Relaxed structures from a DFT study of an O vacancy near the interface of amorphous HfO2 on monolayer WS2

They can include metastable forms and reference structures, such as a clean host or a free molecule. Learned potentials proposed many of the starting structures, and made any amorphous part.

A periodic cell (H8Hf46O95S32W16, charge +1, net moment 1 μB), relaxed in r2SCAN+rVV10:
197
Lattice="12.6808 0 0 0 10.9819 0 0 0 19.6542" pbc="T T T"
S 1.283 1.409 1.528
S 4.44 1.421 1.539
S 7.589 1.432 1.461
S 9.224 4.142 1.536
S 12.382 4.139 1.531
S 6.033 4.153 1.528
S 1.295 6.892 1.513
S 4.446 6.923 1.543
S 7.626 6.913 1.51
S 10.8 6.88 1.494
S 12.412 9.648 1.495
S 2.889 9.66 1.52
S 9.236 9.685 1.538
S 10.786 1.405 1.572
S 2.863 4.15 1.551
S 6.046 9.676 1.552
W 2.856 0.5 3.101
W 6.057 0.53 3.1
W 12.403 0.46 3.088
W 9.101 0.561 3.095
W 1.281 3.234 3.111
W 4.451 3.247 3.105
W 7.618 3.224 3.084
W 10.799 3.248 3.116
W 2.873 5.985 3.096
W 6.045 5.996 3.083
W 9.206 5.99 3.075
W 12.381 5.983 3.078
W 1.301 8.726 3.07
W 7.629 8.739 3.08
W 10.854 8.704 3.056
W 4.462 8.751 3.101
S 6.048 4.17 4.649
S 1.293 6.9 4.646
S 7.631 6.916 4.639
S 10.79 6.895 4.631
S 9.24 9.643 4.6
S 12.411 9.616 4.629
S 1.26 1.393 4.653
S 4.448 1.415 4.665
S 10.763 1.387 4.664
S 7.581 1.451 4.719
S 2.877 4.162 4.675
S 9.2 4.169 4.657
S 12.385 4.173 4.664
S 4.467 6.909 4.652
S 2.87 9.642 4.657
S 6.059 9.661 4.665
H 8.862 10.215 6.736
H 11.439 7.444 6.817
H 8.957 3.389 7.012
O 2.368 1.98 7.193
O 11.983 2.598 7.374
H 6.299 5.42 7.447
O 12.208 7.562 7.398
O 11.792 10.7 7.363
O 9.007 10.874 7.429
Hf 10.608 1.257 7.545
O 6.78 6.224 7.704
O 1.62 4.762 7.758
O 3.64 6.626 7.797
O 4.273 9.875 7.83
O 8.966 2.909 7.861
O 5.371 3.939 7.895
O 1.866 9.831 8.025
O 11.169 5.038 8.206
Hf 0.986 2.834 8.304
Hf 3.059 0.586 8.38
O 5.114 1.179 8.379
Hf 3.641 4.737 8.38
Hf 12.616 9.348 8.443
O 7.546 9.073 8.492
Hf 0.175 5.92 8.56
Hf 3.232 8.306 8.661
Hf 6.57 2.641 8.803
Hf 5.95 10.287 8.812
O 1.322 7.543 9.132
O 9.134 6.514 9.334
Hf 7.228 7.186 9.28
O 7.414 0.807 9.427
O 1.005 1.134 9.361
Hf 9.723 4.544 9.432
O 10.32 0.832 9.491
O 2.953 3.086 9.501
O 5.29 8.102 9.538
O 10.666 8.925 9.479
Hf 9.064 10.134 9.47
O 7.755 4.107 9.785
O 0.654 4.106 10.146
O 3.141 0.152 10.389
O 3.747 5.353 10.368
O 12.166 6.513 10.429
O 0.435 9.66 10.417
O 5.881 2.709 10.725
O 10.863 3.237 10.654
O 3.074 8.306 10.78
O 5.752 10.431 10.757
O 8.388 8.537 10.904
O 6.493 6.133 11.021
Hf 10.182 7.427 10.969
Hf 1.101 0.452 11.221
Hf 4.636 7.012 11.247
Hf 0.842 7.875 11.237
Hf 2.451 3.903 11.262
O 10.154 5.428 11.304
O 8.752 10.929 11.385
Hf 10.173 1.553 11.456
Hf 6.784 1.028 11.569
Hf 7.072 4.221 11.718
O 8.283 2.483 11.842
Hf 12.037 4.726 11.765
Hf 4.02 10.158 11.913
O 1.385 5.488 12.05
O 11.954 0.706 12.164
O 1.742 2.195 12.175
O 11.643 8.243 12.155
O 5.264 8.57 12.52
O 2.099 10.245 12.568
O 4.91 0.683 12.861
Hf 8.264 9.346 12.85
O 3.782 6.541 13.016
O 8.45 4.717 13.131
O 9.255 7.43 13.051
O 1.519 7.849 13.081
O 7.304 0.096 13.378
O 6.284 3.134 13.399
O 12.322 3.527 13.386
O 9.961 1.681 13.477
O 3.084 3.945 13.529
O 11.962 6.061 13.524
O 9.994 9.816 13.557
O 6.075 5.839 13.986
Hf 2.003 6.045 13.996
Hf 11.051 7.892 14.133
Hf 11.279 0.313 14.199
Hf 1.406 2.593 14.203
Hf 8.557 2.977 14.282
Hf 5.025 7.613 14.356
Hf 1.66 9.403 14.438
Hf 8.078 6.287 14.466
O 7.154 8.309 14.461
Hf 4.911 4.2 14.6
O 12.305 9.498 14.611
O 1.725 0.528 14.722
Hf 5.903 0.825 14.661
O 3.653 9.118 14.82
Hf 11.581 4.753 15.129
O 1.04 4.554 15.245
O 9.98 6.112 15.212
O 4.661 2.259 15.337
O 12.47 1.789 15.375
O 3.662 5.839 15.396
O 1.563 7.466 15.398
O 10.146 3.295 15.498
O 7.755 4.5 15.53
O 7.499 1.781 15.578
O 10.232 0.508 15.841
O 5.697 10.275 15.822
O 9.91 8.667 15.908
O 2.267 2.573 16.172
O 12.022 6.681 16.191
O 5.259 7.728 16.372
O 7.859 6.878 16.527
O 5.33 4.368 16.633
O 1.689 9.638 16.648
Hf 7.117 8.82 16.682
Hf 1.289 0.704 16.775
Hf 3.932 9.469 16.902
Hf 11.225 2.095 17.057
O 11.86 4.148 17.113
Hf 10.215 7.078 17.139
O 8.106 10.491 17.141
Hf 0.859 7.721 17.225
Hf 4.212 2.377 17.297
Hf 1.239 3.983 17.298
O 12.105 0.095 17.418
O 3.32 0.48 17.433
Hf 7.271 5.009 17.391
Hf 3.845 5.989 17.429
Hf 10.275 10.163 17.392
Hf 7.764 1.501 17.585
O 1.629 5.925 17.784
O 3.104 7.878 17.831
O 11.637 8.396 17.948
O 5.833 1.546 18.021
O 0.508 2.233 18.026
O 3.246 4.027 18.071
O 9.781 1.213 18.208
O 7.936 3.379 18.155
O 5.684 9.274 18.209
O 9.202 5.633 18.256
O 8.964 8.481 18.265
O 5.681 5.993 18.503
H 9.57 4.916 18.788
H 5.883 10.008 18.807
H 5.824 6.673 19.176
H 8.862 8.358 19.218

A periodic cell (H8Hf46O95S32W16), relaxed in r2SCAN+rVV10:
197
Lattice="12.6808 0 0 0 10.9819 0 0 0 19.6542" pbc="T T T"
S 1.362 1.466 1.539
S 4.513 1.472 1.544
S 7.685 1.466 1.518
S 10.876 1.472 1.541
S 6.101 4.204 1.53
S 9.292 4.193 1.53
S 12.466 4.197 1.532
S 1.369 6.949 1.521
S 10.875 6.939 1.497
S 4.513 6.969 1.548
S 7.687 6.953 1.508
S 2.954 9.715 1.528
S 6.105 9.718 1.549
S 9.288 9.723 1.516
S 12.472 9.71 1.497
S 2.939 4.207 1.561
W 10.887 8.779 3.05
W 12.457 0.539 3.092
W 2.936 0.552 3.112
W 6.107 0.559 3.104
W 9.275 0.558 3.083
W 1.356 3.289 3.12
W 4.529 3.296 3.114
W 7.694 3.296 3.084
W 10.876 3.299 3.106
W 2.944 6.043 3.11
W 6.111 6.043 3.087
W 9.279 6.04 3.067
W 12.46 6.037 3.081
W 1.364 8.783 3.076
W 4.528 8.793 3.106
W 7.696 8.784 3.075
S 9.277 4.223 4.649
S 7.703 6.96 4.639
S 10.857 6.955 4.615
S 9.297 9.679 4.604
S 12.46 9.676 4.626
S 1.335 1.447 4.665
S 4.524 1.465 4.679
S 7.694 1.474 4.658
S 10.851 1.453 4.66
S 2.95 4.214 4.686
S 6.123 4.221 4.659
S 12.452 4.226 4.669
S 1.355 6.96 4.657
S 4.54 6.959 4.664
S 2.934 9.694 4.664
S 6.125 9.702 4.666
H 8.937 10.198 6.765
H 11.222 7.443 7.037
H 9.048 3.408 7.097
O 2.449 2.018 7.251
O 11.793 10.674 7.34
O 12.016 2.585 7.382
O 12.105 7.55 7.412
O 9.034 10.888 7.431
H 6.28 5.363 7.534
O 1.55 4.756 7.646
O 3.613 6.614 7.606
Hf 10.646 1.247 7.656
O 6.816 6.168 7.664
O 4.26 9.788 7.822
O 9.006 2.86 7.899
O 5.312 3.911 7.892
O 1.859 9.769 7.983
O 10.994 5.088 8.195
O 5.09 1.104 8.337
Hf 3.541 4.739 8.283
Hf 3.028 0.503 8.361
Hf 1.002 2.847 8.373
Hf 12.606 9.313 8.443
O 7.539 9.046 8.468
Hf 0.086 5.839 8.587
Hf 3.233 8.197 8.653
Hf 6.5 2.598 8.815
Hf 5.928 10.231 8.814
O 1.293 7.504 9.082
O 1.013 1.095 9.338
Hf 7.195 7.153 9.272
O 7.399 0.76 9.403
O 9.09 6.487 9.412
O 10.362 0.758 9.549
Hf 9.647 4.516 9.507
O 5.26 8.01 9.522
O 10.651 8.894 9.47
Hf 9.043 10.096 9.489
O 2.902 3.199 9.593
O 7.644 4.085 9.783
O 0.38 4.194 9.9
O 3.562 5.573 10.145
O 3.148 0.134 10.367
O 0.432 9.686 10.401
O 12.183 6.55 10.464
O 5.797 2.581 10.694
O 10.806 3.184 10.669
O 3.067 8.283 10.793
O 5.758 10.352 10.755
O 8.385 8.535 10.899
O 6.541 6.17 11.014
Hf 10.187 7.397 10.986
Hf 1.128 0.511 11.239
Hf 0.869 7.921 11.196
O 10.231 5.401 11.344
Hf 4.647 6.867 11.299
O 8.731 10.907 11.386
Hf 10.13 1.53 11.496
Hf 2.937 3.99 11.454
Hf 6.777 0.979 11.57
Hf 6.82 4.201 11.724
Hf 12.12 4.658 11.688
O 8.229 2.45 11.838
Hf 4.006 10.074 11.877
O 1.47 5.312 12.018
O 1.78 2.261 12.133
O 11.973 0.723 12.2
O 11.634 8.254 12.167
O 5.223 8.504 12.536
O 2.087 10.238 12.551
O 4.888 0.626 12.833
Hf 8.252 9.322 12.85
O 9.263 7.414 13.032
O 8.316 4.727 13.064
O 3.68 6.526 13.062
O 1.478 7.842 13.062
O 7.282 0.049 13.38
O 12.283 3.512 13.384
O 9.928 1.659 13.498
O 6.353 2.966 13.492
O 12.123 6.075 13.582
O 9.981 9.808 13.559
O 2.971 3.89 13.67
O 6.048 5.862 14.048
Hf 1.876 6.027 13.997
Hf 11.068 7.876 14.108
Hf 11.257 0.298 14.21
Hf 1.352 2.576 14.173
Hf 8.497 2.982 14.211
Hf 4.846 4.189 14.423
Hf 8.056 6.274 14.423
Hf 4.949 7.574 14.368
Hf 1.632 9.398 14.423
O 7.152 8.312 14.451
Hf 5.878 0.852 14.62
O 12.279 9.489 14.638
O 1.681 0.514 14.707
O 3.61 9.115 14.839
Hf 11.552 4.729 15.131
O 9.986 6.123 15.155
O 4.606 2.266 15.286
O 0.983 4.522 15.282
O 12.437 1.762 15.393
O 3.596 5.838 15.398
O 1.496 7.472 15.393
O 10.123 3.276 15.488
O 7.801 4.5 15.51
O 7.504 1.761 15.567
O 5.676 10.294 15.808
O 10.202 0.486 15.858
O 9.887 8.67 15.916
O 2.224 2.547 16.183
O 11.998 6.628 16.255
O 5.239 7.734 16.381
O 7.841 6.877 16.512
O 5.323 4.361 16.599
Hf 7.091 8.825 16.62
O 1.66 9.635 16.655
Hf 1.259 0.697 16.774
Hf 3.906 9.475 16.892
Hf 11.184 2.087 17.047
O 11.818 4.121 17.129
Hf 10.183 7.065 17.114
Hf 4.201 2.396 17.235
Hf 0.833 7.708 17.228
O 8.075 10.474 17.196
Hf 1.206 3.964 17.3
Hf 7.218 4.997 17.334
O 12.073 0.088 17.449
O 3.301 0.481 17.427
Hf 3.822 5.966 17.396
Hf 10.252 10.144 17.4
Hf 7.745 1.508 17.538
O 1.607 5.909 17.805
O 3.082 7.869 17.826
O 5.812 1.535 18.007
O 11.613 8.391 17.961
O 0.48 2.221 18.051
O 3.231 4.012 18.067
O 9.744 1.227 18.227
O 7.879 3.386 18.169
O 9.182 5.625 18.25
O 5.665 9.302 18.205
O 8.959 8.453 18.286
O 5.659 6.024 18.501
H 5.884 10.134 18.649
H 9.557 4.835 18.656
H 5.816 6.859 18.963
H 8.829 8.219 19.21

A periodic cell (H8Hf46O95S32W16, charge +2), relaxed in r2SCAN+rVV10:
197
Lattice="12.6808 0 0 0 10.9819 0 0 0 19.6542" pbc="T T T"
S 1.277 1.487 1.517
S 4.432 1.496 1.523
S 7.609 1.491 1.506
S 10.792 1.499 1.536
S 2.856 4.229 1.542
S 6.025 4.229 1.517
S 9.214 4.218 1.532
S 12.377 4.22 1.52
S 1.285 6.97 1.502
S 4.433 6.989 1.533
S 7.61 6.975 1.502
S 10.791 6.962 1.494
S 2.872 9.735 1.508
S 6.023 9.743 1.542
S 9.203 9.744 1.506
S 12.385 9.731 1.48
W 10.804 8.803 3.04
W 2.854 0.574 3.088
W 6.025 0.585 3.087
W 9.192 0.579 3.075
W 12.375 0.559 3.074
W 1.274 3.31 3.098
W 4.445 3.318 3.093
W 7.614 3.318 3.077
W 10.796 3.323 3.104
W 2.862 6.063 3.09
W 6.03 6.067 3.076
W 9.197 6.065 3.067
W 12.38 6.06 3.069
W 1.283 8.805 3.055
W 4.443 8.815 3.091
W 7.613 8.806 3.065
S 1.254 1.468 4.638
S 7.609 1.494 4.648
S 6.036 4.242 4.643
S 9.194 4.244 4.646
S 1.28 6.984 4.637
S 7.617 6.986 4.631
S 10.782 6.982 4.61
S 2.85 9.72 4.645
S 9.213 9.701 4.596
S 12.382 9.698 4.608
S 4.439 1.488 4.657
S 10.771 1.468 4.652
S 2.868 4.234 4.664
S 12.38 4.25 4.657
S 4.452 6.981 4.651
S 6.039 9.727 4.65
H 8.855 10.214 6.766
H 11.398 7.39 6.891
H 9.021 3.36 6.991
O 2.4 1.924 7.174
O 12.033 2.554 7.342
O 12.213 7.513 7.399
O 11.801 10.647 7.351
O 9.019 10.892 7.433
H 6.286 5.394 7.455
Hf 10.654 1.223 7.585
O 1.654 4.721 7.727
O 6.78 6.208 7.655
O 9.023 2.883 7.84
O 3.671 6.599 7.819
O 4.287 9.835 7.838
O 5.38 3.917 7.897
O 1.872 9.769 8.011
O 11.175 5.013 8.141
Hf 1.031 2.793 8.293
Hf 3.061 0.526 8.377
O 5.114 1.149 8.401
Hf 3.655 4.71 8.411
Hf 12.619 9.289 8.448
O 7.55 9.076 8.476
Hf 0.192 5.852 8.559
Hf 3.234 8.268 8.687
Hf 6.554 2.616 8.838
Hf 5.947 10.266 8.848
O 1.334 7.474 9.136
Hf 7.239 7.169 9.235
O 1.032 1.077 9.339
O 9.138 6.509 9.272
O 7.428 0.802 9.444
Hf 9.723 4.529 9.367
O 10.369 0.78 9.508
O 2.951 3.062 9.507
O 10.657 8.898 9.461
Hf 9.065 10.116 9.481
O 5.309 8.101 9.56
O 7.775 4.064 9.778
O 0.633 4.114 10.093
O 3.166 0.074 10.384
O 3.759 5.322 10.4
O 12.114 6.486 10.398
O 0.446 9.589 10.409
O 10.861 3.211 10.606
O 5.906 2.719 10.766
O 3.086 8.24 10.805
O 5.785 10.439 10.793
Hf 10.174 7.397 10.948
O 8.4 8.529 10.901
O 6.534 6.098 10.953
Hf 1.124 0.381 11.202
O 10.077 5.387 11.249
Hf 4.682 6.977 11.246
Hf 2.414 3.902 11.277
Hf 0.838 7.789 11.251
Hf 10.218 1.524 11.448
O 8.771 10.923 11.397
Hf 6.803 1.035 11.605
Hf 7.139 4.223 11.725
Hf 11.983 4.706 11.721
O 8.341 2.477 11.853
Hf 4.049 10.116 11.931
O 1.333 5.536 12.002
O 1.721 2.132 12.115
O 11.633 8.217 12.134
O 11.977 0.65 12.159
O 5.345 8.555 12.49
O 2.115 10.159 12.554
O 4.91 0.659 12.887
Hf 8.299 9.35 12.854
O 3.775 6.622 13.027
O 9.246 7.412 13.061
O 1.385 7.765 13.146
O 8.505 4.671 13.205
O 12.334 3.494 13.329
O 7.339 0.111 13.412
O 6.401 3.031 13.419
O 2.914 3.964 13.401
O 11.764 5.971 13.425
O 10.01 1.633 13.472
O 10.032 9.794 13.565
O 6.136 5.879 13.785
Hf 2.101 5.95 13.965
Hf 1.428 2.593 14.141
Hf 11.09 7.858 14.117
Hf 11.36 0.274 14.198
Hf 8.582 2.862 14.218
Hf 5.06 7.628 14.317
Hf 1.697 9.339 14.419
Hf 8.104 6.297 14.459
O 7.185 8.322 14.477
O 12.337 9.448 14.634
O 1.643 0.488 14.679
Hf 5.898 0.819 14.668
O 3.724 9.183 14.748
Hf 5.394 4.225 14.87
Hf 11.569 4.701 15.055
O 1.024 4.54 15.217
O 9.943 6.018 15.277
O 12.448 1.829 15.362
O 4.731 2.316 15.387
O 3.846 5.646 15.396
O 1.823 7.385 15.419
O 10.082 3.291 15.496
O 7.424 4.491 15.505
O 7.511 1.766 15.602
O 10.247 0.483 15.818
O 9.903 8.629 15.906
O 5.731 10.29 15.871
O 12.064 6.771 15.974
O 2.273 2.531 16.144
O 5.268 7.728 16.326
O 7.848 6.841 16.527
O 1.733 9.603 16.613
Hf 1.294 0.683 16.733
Hf 7.153 8.811 16.657
O 5.38 4.295 16.924
Hf 3.958 9.432 16.881
Hf 11.216 2.093 17.031
O 11.834 4.184 17.083
Hf 10.283 7.048 17.114
Hf 1.224 3.954 17.248
Hf 0.915 7.687 17.159
O 8.129 10.473 17.17
Hf 4.207 2.346 17.335
O 12.126 0.058 17.381
O 3.329 0.446 17.421
Hf 3.844 5.936 17.434
Hf 10.29 10.15 17.364
Hf 7.292 5.045 17.488
Hf 7.773 1.49 17.588
O 1.629 5.894 17.758
O 3.149 7.845 17.852
O 11.713 8.306 17.928
O 0.477 2.223 17.99
O 5.853 1.541 18.074
O 8.023 3.38 18.121
O 3.193 3.983 18.087
O 9.803 1.177 18.205
O 9.025 8.443 18.25
O 5.725 9.192 18.216
O 9.243 5.664 18.304
O 5.695 6.112 18.526
H 9.641 4.899 18.738
H 5.929 9.929 18.808
H 5.814 6.978 18.945
H 8.908 8.242 19.186

A periodic cell (H8Hf46O95S32W16), relaxed in r2SCAN+rVV10:
197
Lattice="12.6808 0 0 0 10.9819 0 0 0 19.6542" pbc="T T T"
S 7.604 1.409 1.318
S 1.286 1.417 1.525
S 4.452 1.423 1.538
S 9.21 4.148 1.542
S 12.377 4.143 1.534
S 2.868 4.153 1.549
S 6.059 4.153 1.534
S 1.293 6.894 1.515
S 4.446 6.924 1.53
S 7.629 6.935 1.499
S 10.803 6.893 1.487
S 2.883 9.661 1.515
S 9.238 9.713 1.534
S 12.414 9.654 1.494
S 10.78 1.407 1.576
S 6.038 9.701 1.554
W 2.853 0.492 3.096
W 12.409 0.463 3.088
W 6.142 0.588 3.083
W 9.037 0.616 3.082
W 7.627 3.105 3.071
W 1.283 3.241 3.11
W 4.46 3.252 3.098
W 10.796 3.252 3.116
W 2.881 5.988 3.094
W 6.059 6.029 3.074
W 9.202 6.029 3.07
W 12.378 5.987 3.079
W 1.302 8.731 3.069
W 4.442 8.745 3.094
W 10.857 8.717 3.054
W 7.631 8.755 3.068
S 4.469 1.414 4.647
S 6.078 4.168 4.624
S 9.173 4.17 4.641
S 1.294 6.902 4.643
S 7.632 6.946 4.634
S 10.789 6.91 4.636
S 12.412 9.623 4.629
S 6.055 9.69 4.643
S 9.231 9.682 4.582
S 1.266 1.4 4.653
S 10.75 1.386 4.663
S 2.888 4.165 4.673
S 12.38 4.175 4.664
S 4.473 6.911 4.654
S 2.869 9.644 4.655
S 7.587 1.447 4.822
H 8.847 10.209 6.727
H 11.491 7.471 6.752
H 8.929 3.377 7.008
O 2.363 1.988 7.217
O 11.967 2.608 7.415
H 6.303 5.436 7.413
O 12.219 7.582 7.389
O 11.807 10.72 7.381
O 9.024 10.839 7.443
Hf 10.595 1.258 7.518
O 6.775 6.226 7.716
O 1.611 4.762 7.781
O 3.638 6.623 7.819
O 4.274 9.878 7.847
O 8.954 2.919 7.87
O 5.37 3.936 7.912
O 1.871 9.836 8.042
O 11.166 5.047 8.21
Hf 0.977 2.834 8.328
Hf 3.063 0.594 8.394
O 5.112 1.183 8.399
Hf 3.639 4.731 8.387
Hf 0.167 5.94 8.542
O 7.543 9.068 8.509
Hf 12.621 9.359 8.452
Hf 3.234 8.308 8.673
Hf 6.578 2.642 8.804
Hf 5.954 10.292 8.818
O 1.322 7.546 9.141
O 9.133 6.512 9.34
Hf 7.227 7.182 9.29
O 7.415 0.805 9.432
O 1.011 1.129 9.378
Hf 9.722 4.539 9.43
O 10.305 0.84 9.483
O 2.958 3.083 9.518
O 10.672 8.923 9.49
Hf 9.068 10.131 9.472
O 5.289 8.097 9.551
O 7.753 4.112 9.795
O 0.655 4.081 10.175
O 3.148 0.151 10.405
O 3.746 5.349 10.379
O 12.167 6.504 10.424
O 0.439 9.656 10.432
O 5.888 2.707 10.738
O 10.859 3.237 10.657
O 3.073 8.301 10.79
O 5.757 10.43 10.766
O 8.39 8.529 10.916
O 6.495 6.127 11.035
Hf 10.182 7.423 10.975
Hf 1.109 0.446 11.235
Hf 0.843 7.865 11.243
Hf 2.45 3.9 11.275
O 10.152 5.425 11.308
Hf 4.637 7.007 11.255
O 8.752 10.923 11.392
Hf 10.172 1.548 11.454
Hf 6.787 1.027 11.583
Hf 7.082 4.213 11.732
O 8.287 2.477 11.833
Hf 12.035 4.722 11.768
Hf 4.031 10.159 11.929
O 1.384 5.493 12.056
O 11.955 0.706 12.166
O 1.752 2.187 12.191
O 11.645 8.232 12.161
O 5.27 8.567 12.528
O 2.111 10.242 12.582
O 4.927 0.674 12.882
Hf 8.265 9.342 12.861
O 3.78 6.545 13.024
O 8.458 4.699 13.149
O 9.257 7.423 13.062
O 1.516 7.849 13.09
O 7.318 0.098 13.397
O 6.299 3.115 13.419
O 12.325 3.525 13.388
O 9.959 1.676 13.48
O 3.085 3.947 13.536
O 11.956 6.056 13.529
O 9.999 9.809 13.561
O 6.076 5.83 13.981
Hf 2.006 6.046 14.004
Hf 11.053 7.887 14.146
Hf 11.281 0.312 14.2
Hf 1.405 2.592 14.212
Hf 8.552 2.957 14.318
Hf 5.029 7.609 14.364
Hf 1.665 9.401 14.448
Hf 8.079 6.278 14.473
O 7.154 8.3 14.468
Hf 4.916 4.192 14.609
O 12.308 9.495 14.613
O 1.72 0.527 14.729
Hf 5.926 0.825 14.696
O 3.659 9.118 14.831
Hf 11.58 4.75 15.133
O 9.978 6.103 15.224
O 4.655 2.251 15.34
O 1.039 4.557 15.251
O 12.467 1.792 15.377
O 3.664 5.835 15.4
O 1.567 7.465 15.406
O 10.15 3.291 15.506
O 7.749 4.496 15.538
O 7.505 1.772 15.635
O 10.24 0.501 15.842
O 5.702 10.268 15.847
O 9.909 8.657 15.911
O 2.259 2.576 16.177
O 12.02 6.689 16.186
O 5.258 7.718 16.375
O 7.861 6.869 16.533
O 5.329 4.363 16.633
Hf 7.122 8.812 16.709
O 1.69 9.637 16.655
Hf 1.287 0.704 16.781
Hf 3.938 9.471 16.918
Hf 11.22 2.093 17.064
O 11.856 4.154 17.117
O 8.113 10.49 17.134
Hf 10.213 7.074 17.151
Hf 0.857 7.724 17.233
Hf 4.199 2.386 17.302
Hf 1.232 3.988 17.306
O 12.111 0.089 17.414
O 3.316 0.48 17.434
Hf 7.277 5.001 17.403
Hf 3.848 5.994 17.436
Hf 10.276 10.162 17.398
Hf 7.75 1.475 17.689
O 1.621 5.929 17.787
O 3.1 7.879 17.834
O 5.806 1.574 18.035
O 0.5 2.234 18.025
O 11.634 8.395 17.951
O 7.975 3.37 18.131
O 3.237 4.038 18.069
O 9.8 1.19 18.217
O 5.687 9.238 18.22
O 9.196 5.639 18.273
O 8.957 8.481 18.266
O 5.683 5.975 18.502
H 9.551 4.956 18.86
H 5.873 9.826 18.969
H 5.809 6.578 19.25
H 8.859 8.381 19.224

A periodic cell (H8Hf46O95S32W16, charge +2), relaxed in HSE06+D3(BJ):
197
Lattice="12.6808 0 0 0 10.9819 0 0 0 19.6542" pbc="T T T"
S 1.242 1.407 1.526
S 4.405 1.414 1.53
S 7.58 1.412 1.524
S 2.823 4.146 1.54
S 5.995 4.148 1.526
S 9.181 4.146 1.539
S 12.344 4.144 1.526
S 1.249 6.896 1.509
S 4.404 6.912 1.535
S 7.582 6.903 1.518
S 10.757 6.891 1.51
S 2.838 9.657 1.515
S 5.995 9.66 1.546
S 9.17 9.665 1.536
S 12.348 9.656 1.499
S 10.758 1.419 1.551
W 2.823 0.496 3.081
W 5.994 0.503 3.084
W 9.159 0.504 3.082
W 12.344 0.484 3.076
W 1.242 3.233 3.088
W 4.413 3.239 3.083
W 7.582 3.242 3.074
W 10.764 3.249 3.097
W 2.829 5.984 3.074
W 5.998 5.987 3.071
W 9.166 5.989 3.069
W 12.348 5.984 3.063
W 1.25 8.729 3.052
W 4.412 8.738 3.081
W 7.578 8.729 3.072
W 10.772 8.728 3.05
S 1.229 1.394 4.622
S 4.407 1.41 4.635
S 7.573 1.419 4.634
S 10.745 1.401 4.636
S 2.834 4.159 4.635
S 6 4.162 4.623
S 9.163 4.167 4.629
S 12.351 4.174 4.633
S 1.251 6.904 4.613
S 4.415 6.901 4.623
S 7.581 6.904 4.619
S 10.755 6.903 4.602
S 2.82 9.642 4.623
S 6 9.648 4.636
S 9.177 9.625 4.593
S 12.355 9.625 4.599
H 8.913 10.217 6.737
H 11.427 7.416 6.853
H 9.066 3.409 7.003
O 2.381 1.951 7.165
O 12.028 2.57 7.33
O 11.802 10.674 7.343
O 12.22 7.541 7.386
O 9.037 10.888 7.415
H 6.327 5.412 7.485
Hf 10.649 1.248 7.579
O 1.638 4.755 7.739
O 6.821 6.222 7.676
O 9.058 2.91 7.834
O 3.642 6.624 7.766
O 4.285 9.86 7.816
O 5.39 3.95 7.887
O 1.879 9.81 7.996
O 11.191 5.032 8.205
Hf 1.02 2.825 8.279
Hf 3.059 0.558 8.357
O 5.122 1.162 8.351
Hf 3.656 4.745 8.372
Hf 12.628 9.33 8.433
O 7.56 9.078 8.479
Hf 0.196 5.904 8.563
Hf 3.243 8.294 8.643
Hf 6.551 2.63 8.809
Hf 5.957 10.279 8.802
O 1.331 7.54 9.119
O 1.035 1.13 9.341
O 9.137 6.498 9.338
Hf 7.239 7.185 9.265
O 7.418 0.8 9.407
Hf 9.748 4.536 9.432
O 10.353 0.812 9.501
O 2.96 3.1 9.476
O 5.305 8.086 9.519
O 10.676 8.912 9.456
Hf 9.078 10.127 9.463
O 7.787 4.064 9.771
O 0.665 4.109 10.131
O 3.153 0.135 10.365
O 3.752 5.353 10.35
O 12.191 6.512 10.422
O 0.45 9.656 10.4
O 5.894 2.696 10.714
O 10.872 3.234 10.661
O 5.767 10.418 10.743
O 3.094 8.295 10.758
Hf 10.203 7.421 10.946
O 8.415 8.539 10.887
O 6.496 6.115 10.994
Hf 1.118 0.449 11.207
Hf 2.46 3.9 11.248
Hf 4.645 7.002 11.24
Hf 0.867 7.875 11.227
O 10.19 5.429 11.298
O 8.762 10.93 11.367
Hf 10.188 1.551 11.461
Hf 6.799 1.012 11.553
Hf 7.093 4.21 11.706
Hf 12.064 4.729 11.767
O 8.287 2.472 11.863
Hf 4.032 10.153 11.891
O 1.405 5.484 12.033
O 11.664 8.232 12.133
O 11.971 0.707 12.152
O 1.756 2.193 12.156
O 5.251 8.558 12.511
O 2.117 10.246 12.55
O 4.932 0.679 12.834
Hf 8.29 9.348 12.835
O 3.819 6.499 13.011
O 9.275 7.439 13.031
O 8.458 4.731 13.116
O 1.571 7.847 13.059
O 7.31 0.081 13.354
O 6.269 3.18 13.37
O 12.356 3.54 13.383
O 9.99 1.69 13.468
O 3.083 3.94 13.517
O 10.016 9.822 13.536
O 12.029 6.076 13.552
O 6.102 5.854 14.021
Hf 2.007 6.039 13.983
Hf 11.065 7.909 14.093
Hf 11.304 0.318 14.184
Hf 1.432 2.589 14.192
Hf 8.598 3 14.269
Hf 5.04 7.607 14.346
O 7.18 8.313 14.445
Hf 1.676 9.396 14.425
Hf 8.109 6.294 14.462
Hf 5.915 0.825 14.629
Hf 4.913 4.219 14.58
O 12.325 9.505 14.57
O 1.753 0.515 14.713
O 3.658 9.091 14.819
Hf 11.619 4.76 15.148
O 1.072 4.536 15.248
O 10.029 6.15 15.191
O 4.701 2.273 15.326
O 12.504 1.773 15.361
O 3.665 5.848 15.39
O 1.519 7.458 15.378
O 7.522 1.787 15.525
O 10.184 3.303 15.482
O 7.815 4.514 15.528
O 10.262 0.512 15.83
O 5.706 10.275 15.786
O 9.987 8.671 15.896
O 2.301 2.553 16.158
O 12.061 6.569 16.313
O 5.28 7.739 16.367
O 7.886 6.898 16.522
O 5.36 4.393 16.613
O 1.713 9.622 16.637
Hf 7.119 8.832 16.651
Hf 1.325 0.688 16.76
Hf 3.944 9.449 16.884
Hf 11.271 2.071 17.046
O 11.904 4.085 17.114
Hf 10.256 7.086 17.135
O 8.128 10.486 17.121
Hf 0.895 7.688 17.23
Hf 4.249 2.349 17.28
Hf 1.278 3.956 17.291
O 12.131 0.095 17.412
O 3.349 0.469 17.427
Hf 7.296 5.017 17.376
Hf 3.87 5.963 17.421
Hf 10.31 10.158 17.368
Hf 7.81 1.511 17.52
O 1.693 5.891 17.795
O 3.122 7.861 17.82
O 11.684 8.399 17.942
O 5.885 1.52 17.997
O 0.567 2.202 18.024
O 7.934 3.379 18.147
O 3.292 3.989 18.062
O 9.799 1.215 18.192
O 9.234 5.633 18.247
O 5.701 9.326 18.189
O 9.025 8.497 18.265
O 5.705 5.991 18.51
H 9.604 4.886 18.722
H 5.891 10.144 18.66
H 5.853 6.689 19.154
H 8.917 8.369 19.21
